Relaxed structures: P63/mmc MnAs(10-10) on P-3m1 Sm2O2S(01-11)

4 cells of MnAs(10-10) on 3 of Sm2O2S(01-11), with [2-423] along [10-1-1]; the film is strained by +2.7% and +0.6% in the plane and −1.8% along its normal. The learned potential PET-MAD placed the film on the substrate, for up to three pairs of terminations. DFT then relaxed up to 6 Å on each side of the interface, with the rest of the substrate held and the rest of the film rigid, and the same atoms of each slab alone.

The interface (32 As, 32 Mn, 36 O, 18 S and 36 Sm atoms), relaxed in r2SCAN+rVV10:
154
Lattice="5.8379 7.5179 0 -5.8379 7.5179 0 0 0 43.2" pbc="T T F"
O 0 3.267 6.848
O -1.946 10.785 6.848
O 1.946 10.785 6.848
S -1.944 7.441 7.389
S 1.947 7.441 7.389
Sm -3.893 9.815 7.389
Sm -0.001 9.815 7.389
Sm 3.89 9.815 7.389
S 0.001 14.959 7.389
Sm -3.893 5.283 7.78
Sm -0.001 5.283 7.78
Sm 3.891 5.283 7.78
O -1.946 4.319 8.455
O 1.946 4.319 8.455
O 0 11.837 8.455
O -3.89 9.247 9.546
O 0.002 9.246 9.546
O 3.894 9.246 9.546
Sm 0 0.71 10.196
Sm -1.946 8.228 10.196
Sm 1.946 8.228 10.196
S -3.893 6.01 10.427
S -0.002 6.01 10.427
S 3.89 6.01 10.427
Sm -1.944 3.784 10.595
Sm 1.947 3.784 10.595
Sm 0.002 11.302 10.595
O 0.002 2.792 11.25
O -1.944 10.31 11.25
O 1.948 10.31 11.25
O 0 0.251 12.4
O -1.946 7.769 12.4
O 1.946 7.769 12.4
Sm -3.892 6.726 13.134
Sm 0 6.726 13.134
Sm 3.892 6.726 13.134
S -1.946 4.533 13.291
S 1.946 4.533 13.291
S 0 12.051 13.291
Sm 0 2.341 13.448
Sm -1.946 9.859 13.448
Sm 1.946 9.859 13.448
O -3.892 8.816 14.182
O 0 8.816 14.182
O 3.892 8.816 14.182
O -3.892 6.258 15.413
O 0 6.258 15.413
O 3.892 6.258 15.413
Sm -1.946 5.215 16.147
Sm 1.946 5.215 16.147
Sm 0 12.733 16.147
S 0 3.022 16.304
S -1.946 10.54 16.304
S 1.946 10.54 16.304
Sm -3.892 8.347 16.461
Sm 0 8.347 16.461
Sm 3.892 8.347 16.461
O -1.946 7.305 17.195
O 1.946 7.305 17.195
O 0 14.823 17.195
O -1.931 4.725 18.43
O 1.964 4.764 18.411
O -0.034 12.272 18.422
Sm 1.914 11.22 19.144
Sm 0.037 3.706 19.157
Sm -1.953 11.227 19.155
S -3.876 9.026 19.321
S -0.01 9.016 19.331
S 3.884 9.04 19.298
Sm -1.942 6.804 19.478
Sm 1.947 6.846 19.455
Sm -0.005 14.368 19.488
O -3.93 5.775 20.17
O 0.071 5.794 20.214
O 3.86 5.825 20.239
O 0.155 3.199 21.398
O 1.788 10.7 21.381
O -1.954 10.779 21.427
Sm 3.898 9.75 22.025
S -1.948 7.505 22.168
Sm -3.841 9.673 22.213
Sm -0.074 9.688 22.202
Sm -3.913 5.305 22.419
S -5.82 7.53 22.366
O -1.953 4.346 22.547
Sm 0.007 5.289 22.461
Sm 3.907 5.303 22.497
S 1.903 7.6 22.727
O 1.952 4.247 23.391
O 0.018 11.74 23.365
As -1.952 9.527 24.786
As -1.789 2.379 24.983
As -1.937 5.979 25.029
As 3.996 6.151 25.28
Mn 2.329 8 25.263
Mn 2.414 4.109 25.377
Mn -0.393 11.567 25.357
Mn -3.367 7.844 26.026
Mn -0.495 4.198 26.14
Mn -0.545 7.85 26.06
Mn 5.298 8.019 26.131
Mn 2.525 11.647 26.088
As 1.106 6.055 26.785
As 0.972 9.766 26.77
As 0.924 13.513 26.846
As 1.064 2.306 26.869
As -1.931 11.674 27.877
As -1.961 7.926 28.145
As 3.837 7.934 28.113
As -1.935 4.159 28.191
Mn 2.439 5.994 29.033
Mn -0.487 9.847 29.019
Mn -0.466 2.249 29.078
Mn -3.432 6.046 29.091
Mn -0.456 6.06 29.075
Mn 2.401 9.79 29.057
Mn -3.386 9.863 29.061
Mn -0.502 13.534 29.057
As 0.971 4.163 30.134
As -4.867 7.922 30.134
As 0.971 7.922 30.134
As 0.971 11.681 30.134
As -1.948 6.043 31.193
As 3.89 6.043 31.193
As -1.948 9.802 31.193
As 3.89 9.802 31.193
Mn -0.488 4.163 32.252
Mn 2.431 4.163 32.252
Mn -3.407 7.922 32.252
Mn -0.488 7.922 32.252
Mn 2.431 7.922 32.252
Mn 5.35 7.922 32.252
Mn -0.488 11.681 32.252
Mn 2.431 11.681 32.252
As 0.971 2.284 33.311
As 0.971 6.043 33.311
As 0.971 9.802 33.311
As 0.971 13.561 33.311
As -1.948 4.163 34.37
As -1.948 7.922 34.37
As 3.89 7.922 34.37
As -1.948 11.681 34.37
Mn -0.488 2.284 35.429
Mn -3.407 6.043 35.429
Mn -0.488 6.043 35.429
Mn 2.431 6.043 35.429
Mn -3.407 9.802 35.429
Mn -0.488 9.802 35.429
Mn 2.431 9.802 35.429
Mn -0.488 13.561 35.429
As 0.971 4.163 36.488
As -4.867 7.922 36.488
As 0.971 7.922 36.488
As 0.971 11.681 36.488

The strained slab of P63/mmc MnAs(10-10) alone (32 As and 32 Mn atoms), relaxed in r2SCAN+rVV10:
64
Lattice="5.8379 7.5179 0 -5.8379 7.5179 0 0 0 25.6" pbc="T T F"
As -2.381 6.223 6.934
As 3.457 6.223 6.934
As -2.381 9.982 6.934
As 3.457 9.982 6.934
Mn -0.993 4.344 8.03
Mn 2.069 4.344 8.029
Mn -3.768 8.103 8.029
Mn -0.993 8.103 8.03
Mn 2.069 8.103 8.029
Mn 4.844 8.103 8.03
Mn -0.994 11.862 8.03
Mn 2.069 11.862 8.029
As 0.538 2.464 8.963
As 0.538 6.223 8.963
As 0.538 9.982 8.963
As 0.538 13.741 8.963
As -2.382 4.344 10.194
As -2.382 8.103 10.194
As 3.456 8.102 10.194
As -2.382 11.861 10.194
Mn -0.911 2.464 11.181
Mn -3.851 6.223 11.182
Mn -0.911 6.223 11.181
Mn 1.986 6.223 11.182
Mn -3.852 9.982 11.182
Mn -0.911 9.982 11.181
Mn 1.986 9.982 11.182
Mn -0.911 13.741 11.181
As 0.538 4.344 12.271
As -5.3 8.103 12.271
As 0.538 8.102 12.271
As 0.538 11.861 12.271
As -2.381 6.223 13.329
As 3.457 6.223 13.329
As -2.381 9.982 13.329
As 3.457 9.982 13.329
Mn -0.922 4.344 14.389
Mn 1.997 4.344 14.389
Mn -3.841 8.103 14.389
Mn -0.922 8.103 14.389
Mn 1.997 8.102 14.389
Mn 4.916 8.102 14.389
Mn -0.922 11.861 14.389
Mn 1.997 11.861 14.389
As 0.538 2.464 15.447
As 0.538 6.223 15.447
As 0.538 9.982 15.447
As 0.538 13.741 15.447
As -2.381 4.344 16.506
As -2.381 8.103 16.506
As 3.457 8.103 16.506
As -2.381 11.861 16.506
Mn -0.922 2.464 17.565
Mn -3.841 6.223 17.565
Mn -0.922 6.223 17.565
Mn 1.997 6.223 17.565
Mn -3.841 9.982 17.565
Mn -0.922 9.982 17.565
Mn 1.997 9.982 17.565
Mn -0.922 13.741 17.565
As 0.538 4.344 18.624
As -5.3 8.103 18.624
As 0.538 8.102 18.624
As 0.538 11.861 18.624
